Relaxed structures from a DFT study of an O vacancy holding one H in amorphous In-Ga-Zn oxide (In:Ga:Zn = 1:2:1)

They can include metastable forms and reference structures, such as a clean host or a free molecule. Learned potentials proposed many of the starting structures, and made any amorphous part.

A periodic cell (Ga36HIn18O98Zn18, charge +1), relaxed in HSE06:
171
Lattice="12.9293 0 0 0 12.9293 0 0 0 12.9293" pbc="T T T"
Zn 5.079 2.26 0.017
O 11.479 5.946 0.058
O 7.409 6.387 0.19
O 6.24 11.254 0.185
Ga 4.81 12.454 0.441
In 5.6 5.436 0.491
Zn 12.777 7.428 0.455
Ga 2.457 10.818 0.541
In 9.412 5.914 0.594
O 0.937 3.973 0.707
O 4.334 7.509 0.695
Ga 7.951 11.934 0.7
In 5.355 9.366 0.806
O 0.666 0.585 1.022
O 3.611 4.826 1.105
O 11.683 8.962 1.074
Ga 12.002 1.486 1.234
O 10.292 0.958 1.382
O 9.369 7.912 1.39
O 5.101 0.975 1.511
In 2.486 6.842 1.552
O 4.046 10.947 1.552
O 1.216 10.762 1.887
O 7.521 2.334 2.484
Ga 0.896 3.537 2.515
O 6.027 4.91 2.477
O 9.145 4.987 2.49
O 7.846 12.427 2.506
Ga 0.806 12.464 2.512
Zn 7.907 8.186 2.64
Ga 10.585 8.753 2.629
O 6.16 8.861 2.591
Zn 0.535 9.104 2.64
Zn 9.104 1.248 2.83
O 12.366 2.466 2.757
Ga 7.589 4.086 2.996
H 12.754 5.719 3.041
Ga 6.162 1.138 3.066
O 9.097 9.748 3.102
In 4.117 4.329 3.195
O 2.436 2.918 3.269
Zn 3.693 11.481 3.421
O 0.435 5.106 3.474
O 11.167 7.072 3.503
O 12.228 12.751 3.474
O 3.246 6.216 3.574
O 2.172 12.807 3.709
O 4.894 2.483 3.834
O 11.844 9.567 3.829
Ga 8.349 11.197 3.844
Ga 9.735 5.938 3.946
O 4.743 0.025 4.078
Ga 3.31 1.408 4.093
O 8.457 7.19 4.254
Ga 5.671 9.36 4.291
Ga 11.849 1.553 4.423
O 0.997 8.116 4.389
O 3.894 9.838 4.406
O 10.027 1.769 4.483
O 6.723 10.804 4.675
O 7.606 4.163 4.846
O 7.027 1.079 4.852
Ga 12.07 7.92 4.939
In 11.635 11.341 4.941
O 9.617 11.941 4.921
In 1.676 6.112 5.043
Zn 4.669 6.621 5.115
O 6.04 7.895 5.327
O 12.735 2.936 5.382
O 10.095 4.943 5.422
In 6.019 2.992 5.545
Zn 11.923 4.596 5.5
O 4.761 4.713 5.472
In 2.372 9.235 5.649
Zn 1.297 12.666 5.712
O 0.868 10.74 5.757
In 5.958 12.422 5.812
In 8.86 0.793 5.913
O 2.502 1.409 5.896
Ga 7.786 7.519 5.89
O 12.339 0.442 5.96
O 12.671 6.322 5.963
O 2.031 4.42 6.231
O 3.079 7.26 6.22
Ga 1.285 2.792 6.439
O 11.062 8.324 6.428
Ga 8.579 4.394 6.462
O 4.955 1.722 6.98
O 8.176 8.965 6.981
O 4.348 11.924 6.98
O 7.702 12.344 6.957
Zn 3.664 4.871 7.067
O 7.993 6.102 7.076
O 11.419 11.248 7.054
O 7.405 2.929 7.175
Ga 3.513 0.57 7.432
Ga 11.414 0.132 7.569
O 9.948 1.252 7.696
In 10.104 9.729 7.68
O 2.47 9.445 7.764
O 1.749 12.515 7.752
In 12.165 7.181 7.889
O 4.997 8.538 7.998
In 0.645 10.647 7.961
O 0.951 2.479 8.217
O 9.492 4.282 8.154
Ga 3.306 7.621 8.183
Zn 4.398 10.417 8.189
Ga 6.152 2.186 8.342
Ga 6.792 8.797 8.263
O 1.184 6.87 8.491
O 3.993 5.885 8.576
O 12.061 9.209 8.704
Ga 7.706 11.886 8.726
Ga 8.784 6.066 8.812
O 6.462 10.505 8.868
Ga 9.746 2.664 8.969
O 6.622 0.597 9.086
Ga 1.196 0.817 9.059
O 9.43 11.1 9.067
O 12.374 12.916 9.099
O 10.56 6.671 9.198
O 3.176 1.074 9.28
O 7.796 7.74 9.376
O 5.228 3.289 9.484
Zn 0.179 3.525 9.715
Zn 5.403 5.2 9.708
O 11.364 2.556 9.814
O 4.052 10.896 10.136
Zn 3.45 2.866 10.195
O 7.611 5.314 10.152
O 3.083 8.011 10.176
O 1.002 10.443 10.152
O 8.467 2.421 10.442
In 1.384 6.229 10.387
Ga 12.421 9.43 10.512
O 1.984 4.122 10.602
Ga 2.654 9.78 10.586
Zn 3.814 12.733 10.612
Ga 11.878 1.004 10.707
O 12.435 5.138 10.666
O 7.747 11.781 10.737
O 0.808 1.182 10.869
Zn 6.149 10.535 10.863
In 7.096 0.81 11.046
Ga 11.194 6.587 11.022
Ga 9.634 11.383 11.007
O 10.381 0.156 11.313
In 7.26 7.286 11.296
O 12.717 7.763 11.284
Ga 7.787 3.956 11.379
O 5.243 6.187 11.362
O 10.95 10.05 11.355
O 9.664 7.489 11.75
O 5.837 8.841 11.738
O 5.174 0.564 11.755
Ga 3.932 7.432 11.761
O 2.407 6.222 12.188
O 3.241 2.566 12.274
O 6.265 3.639 12.37
O 2.719 9.408 12.393
Zn 1.87 1.14 12.511
In 9.632 1.889 12.545
O 11.741 2.324 12.505
O 9.236 4.007 12.511
Zn 12.23 4.209 12.485
Ga 2.46 4.271 12.574
O 2.978 12.375 12.575
Ga 10.11 9.065 12.814
O 9.066 10.675 12.835
O 7.94 0.718 12.892

A periodic cell (Ga36HIn18O98Zn18, charge +1), relaxed in r2SCAN:
171
Lattice="12.9293 0 0 0 12.9293 0 0 0 12.9293" pbc="T T T"
O 1.398 6.772 0.041
Zn 5.266 2.257 0.174
O 7.44 6.517 0.308
Zn 12.572 7.381 0.351
Ga 4.628 12.481 0.387
In 5.666 5.452 0.467
Ga 2.135 10.872 0.456
O 0.973 3.713 0.586
In 9.369 5.776 0.592
O 4.357 7.326 0.569
Ga 7.704 11.859 0.606
In 5.04 9.444 0.777
O 0.67 0.624 1.108
O 3.685 4.703 1.091
O 11.783 8.904 1.242
Ga 12.025 1.571 1.339
O 9.44 7.874 1.328
O 5.07 0.944 1.496
O 3.872 11.115 1.537
O 10.344 0.908 1.553
In 2.622 6.507 1.647
O 1.374 10.839 2.271
O 6.124 4.718 2.382
Zn 7.781 8.096 2.393
O 7.411 12.273 2.399
O 7.654 2.123 2.521
Ga 0.991 3.652 2.494
O 9.221 4.876 2.485
O 6.046 8.863 2.474
Ga 0.833 12.563 2.632
Ga 10.467 8.724 2.696
Zn 0.241 9.41 2.699
O 12.401 2.639 2.814
Ga 7.681 3.905 2.949
O 1.061 5.443 2.904
Ga 6.217 0.925 3.035
O 8.93 9.707 2.99
Zn 9.249 1.093 3.096
O 2.505 2.908 3.274
In 4.231 4.276 3.25
Zn 3.566 11.481 3.402
O 12.218 0.003 3.529
O 3.535 6.301 3.538
O 11.085 7.131 3.562
Ga 8.176 11.167 3.706
O 4.975 2.399 3.812
Ga 9.703 5.936 3.903
O 11.622 9.664 3.934
O 2.137 12.894 3.884
Ga 3.36 1.412 4.14
O 8.339 7.14 4.098
O 4.736 12.879 4.096
O 0.917 8.198 4.21
Ga 5.605 9.31 4.21
O 3.85 9.836 4.374
O 9.457 12.281 4.402
Ga 11.88 1.722 4.517
O 10.068 1.951 4.691
O 6.691 10.698 4.696
O 7.658 4.074 4.797
In 1.682 6.107 4.817
O 7.009 0.989 4.891
Ga 12.054 7.948 4.943
In 11.438 11.523 4.864
Zn 4.677 6.633 5.174
O 6.018 7.915 5.331
O 12.765 3.11 5.426
O 4.86 4.692 5.41
O 10.099 5.036 5.423
In 6.073 2.908 5.522
In 2.276 9.253 5.557
Zn 11.887 4.711 5.689
Ga 7.781 7.493 5.792
In 5.968 12.307 5.828
Zn 1.26 12.706 5.772
O 12.775 6.393 5.943
O 0.774 10.767 5.862
O 12.362 0.556 6.047
In 8.816 0.837 5.993
O 2.541 1.475 5.975
O 2.087 4.47 6.11
O 2.986 7.273 6.114
Ga 1.341 2.867 6.439
Ga 8.611 4.374 6.397
O 11.107 8.321 6.486
O 10.918 11.441 6.843
O 8.16 8.93 6.904
O 7.8 12.172 6.897
Zn 3.733 4.792 6.962
O 7.987 6.072 7
O 4.355 11.956 7.048
O 4.939 1.865 7.059
O 7.538 2.815 7.127
Ga 3.547 0.629 7.475
Ga 11.374 0.151 7.605
In 10.05 9.729 7.649
O 2.514 9.423 7.703
O 9.891 1.236 7.777
O 1.738 12.592 7.796
In 12.317 7.328 7.929
O 4.936 8.444 8.034
In 0.824 10.67 8.042
O 9.547 4.297 8.071
Ga 3.17 7.548 8.086
Zn 4.4 10.343 8.133
O 0.927 2.594 8.234
Ga 6.755 8.697 8.191
Ga 6.261 2.199 8.346
O 3.893 5.848 8.444
Ga 8.852 6.059 8.734
O 1.275 7 8.664
O 12.077 9.434 8.694
Ga 7.724 11.803 8.696
O 6.475 10.419 8.82
Ga 9.632 2.683 8.942
O 6.628 0.518 8.969
O 12.343 0.025 9.141
Ga 1.165 0.915 9.103
O 10.66 6.664 9.11
O 9.442 11.031 9.139
O 3.168 1.045 9.331
O 7.821 7.667 9.266
Zn 12.816 3.657 9.423
O 5.415 3.268 9.586
O 11.229 2.627 9.847
Zn 4.582 5.012 9.984
O 4.098 10.794 10.09
O 1.125 10.373 10.195
O 8.286 2.45 10.276
O 8.29 5.406 10.429
O 3.114 7.916 10.367
Ga 12.407 9.561 10.539
Zn 4.096 2.303 10.555
O 12.668 5.091 10.623
Zn 3.712 12.573 10.597
In 1.422 6.478 10.722
Ga 2.742 9.719 10.737
O 7.712 11.751 10.721
Ga 11.79 1.103 10.776
Zn 6.105 10.52 10.823
O 0.73 1.34 10.884
Ga 11.097 6.615 10.929
In 7.086 0.787 10.955
Ga 9.604 11.404 11.037
O 2.811 4.932 11.081
O 5.5 6.143 11.244
O 12.575 7.813 11.152
O 10.275 0.216 11.338
Ga 7.771 3.917 11.332
In 7.494 7.268 11.265
O 11.015 10.194 11.507
O 5.115 0.679 11.602
Ga 4.435 7.588 11.619
O 9.655 7.691 11.642
O 5.919 8.782 11.709
O 3.282 2.406 12.306
O 6.198 3.662 12.298
Zn 12.303 4.146 12.387
O 2.91 12.414 12.449
Zn 1.769 1.124 12.517
O 3.167 9.535 12.522
O 11.653 2.302 12.562
O 9.03 3.813 12.692
Ga 2.574 4.058 12.662
O 11.313 5.843 12.726
H 0.733 10.685 12.697
In 9.543 1.791 12.787
Ga 10.069 9.113 12.834
O 8.956 10.665 12.842
O 7.799 0.675 12.88
O 6.015 11.249 12.901

A periodic cell (Ga36HIn18O98Zn18, charge +1), relaxed in HSE06:
171
Lattice="12.9293 0 0 0 12.9293 0 0 0 12.9293" pbc="T T T"
O 1.403 6.79 0.052
Zn 5.245 2.254 0.15
O 7.453 6.475 0.284
Zn 12.568 7.382 0.339
Ga 4.638 12.476 0.4
In 5.671 5.442 0.464
Ga 2.152 10.871 0.46
O 0.979 3.73 0.591
In 9.37 5.765 0.605
O 4.364 7.319 0.581
Ga 7.709 11.87 0.594
In 5.046 9.443 0.778
O 0.67 0.63 1.113
O 3.69 4.696 1.083
O 11.774 8.902 1.247
Ga 12.034 1.586 1.333
O 9.432 7.872 1.328
O 5.081 0.945 1.491
O 10.353 0.934 1.549
O 3.882 11.108 1.543
In 2.629 6.487 1.638
O 1.367 10.846 2.259
O 6.111 4.716 2.38
Zn 7.789 8.11 2.422
O 7.407 12.278 2.384
O 7.641 2.133 2.54
Ga 1 3.655 2.495
O 9.201 4.891 2.496
O 6.05 8.879 2.472
Ga 0.83 12.566 2.63
Ga 10.466 8.719 2.694
Zn 0.233 9.424 2.711
O 12.419 2.632 2.819
O 1.065 5.44 2.91
Ga 6.208 0.937 3.038
Ga 7.665 3.912 2.96
O 8.939 9.714 2.992
Zn 9.242 1.105 3.083
O 2.512 2.911 3.273
In 4.231 4.272 3.254
Zn 3.566 11.484 3.406
O 3.523 6.285 3.529
O 12.219 12.923 3.533
O 11.075 7.139 3.581
Ga 8.156 11.167 3.684
O 4.967 2.401 3.823
Ga 9.694 5.94 3.915
O 11.615 9.671 3.941
O 2.134 12.895 3.881
Ga 3.353 1.413 4.147
O 8.346 7.152 4.119
O 4.732 12.889 4.097
O 0.909 8.203 4.223
Ga 5.599 9.313 4.208
O 3.848 9.836 4.38
O 9.429 12.28 4.388
Ga 11.879 1.721 4.519
O 10.069 1.923 4.691
O 6.68 10.705 4.686
O 7.638 4.078 4.804
In 1.672 6.109 4.816
In 11.387 11.533 4.833
O 6.999 0.993 4.901
Ga 12.053 7.955 4.954
Zn 4.674 6.628 5.158
O 6.018 7.912 5.312
O 12.744 3.105 5.445
O 4.849 4.687 5.41
O 10.084 5.015 5.415
In 6.063 2.908 5.528
In 2.284 9.242 5.557
Zn 11.877 4.718 5.698
Ga 7.773 7.501 5.805
In 5.966 12.309 5.82
Zn 1.249 12.684 5.772
O 0.805 10.741 5.89
O 12.364 0.552 6.037
In 8.808 0.822 5.982
O 2.534 1.47 5.976
O 12.769 6.397 5.951
O 2.066 4.465 6.096
O 2.98 7.266 6.103
Ga 1.33 2.86 6.436
Ga 8.593 4.381 6.402
O 11.125 8.334 6.505
O 10.887 11.458 6.807
O 8.168 8.925 6.922
O 7.782 12.183 6.9
Zn 3.707 4.794 6.952
O 7.995 6.081 7.005
O 4.933 1.86 7.06
O 7.51 2.84 7.133
O 4.372 11.958 7.051
Ga 3.547 0.621 7.47
Ga 11.368 0.155 7.582
In 10.061 9.749 7.638
O 2.54 9.407 7.699
O 9.886 1.244 7.753
O 1.737 12.579 7.798
In 12.319 7.341 7.942
O 4.954 8.439 8.027
In 0.865 10.646 8.048
O 9.534 4.294 8.071
Ga 3.18 7.55 8.078
Zn 4.42 10.34 8.144
O 0.939 2.593 8.235
Ga 6.767 8.695 8.209
Ga 6.248 2.203 8.346
O 3.88 5.852 8.434
Ga 8.856 6.052 8.742
O 1.268 7.021 8.677
O 12.092 9.454 8.692
Ga 7.721 11.804 8.696
O 6.485 10.413 8.836
Ga 9.625 2.678 8.934
O 6.646 0.534 8.976
O 12.333 0.042 9.115
Ga 1.162 0.908 9.088
O 10.669 6.656 9.114
O 9.437 11.029 9.131
O 3.165 1.022 9.325
O 7.808 7.644 9.278
Zn 12.813 3.651 9.427
O 5.388 3.271 9.573
O 11.226 2.62 9.832
Zn 4.581 5.029 9.977
O 4.103 10.785 10.099
O 1.139 10.355 10.195
O 8.294 2.452 10.284
O 8.302 5.4 10.437
O 3.119 7.909 10.393
Zn 4.081 2.292 10.537
Ga 12.412 9.567 10.538
O 12.691 5.088 10.628
Zn 3.729 12.566 10.605
Ga 11.792 1.095 10.749
In 1.422 6.478 10.724
Ga 2.754 9.709 10.75
O 7.722 11.759 10.718
Zn 6.118 10.512 10.836
O 0.727 1.309 10.871
Ga 11.082 6.642 10.935
In 7.096 0.789 10.954
Ga 9.612 11.407 11.03
O 2.808 4.94 11.087
O 12.571 7.817 11.148
O 10.292 0.214 11.333
Ga 7.791 3.916 11.35
O 5.499 6.142 11.252
In 7.494 7.25 11.269
O 11.018 10.196 11.502
O 5.129 0.685 11.598
Ga 4.441 7.584 11.638
O 9.646 7.717 11.637
O 5.928 8.772 11.728
O 3.27 2.404 12.292
O 6.217 3.659 12.305
Zn 12.306 4.158 12.384
Zn 1.764 1.104 12.507
O 3.183 9.536 12.532
O 2.929 12.413 12.46
O 11.665 2.307 12.558
O 9.053 3.801 12.699
Ga 2.575 4.056 12.657
O 11.294 5.854 12.713
H 0.751 10.694 12.686
In 9.566 1.785 12.772
Ga 10.063 9.121 12.834
O 8.965 10.677 12.839
O 7.827 0.676 12.863
O 6.02 11.25 12.904
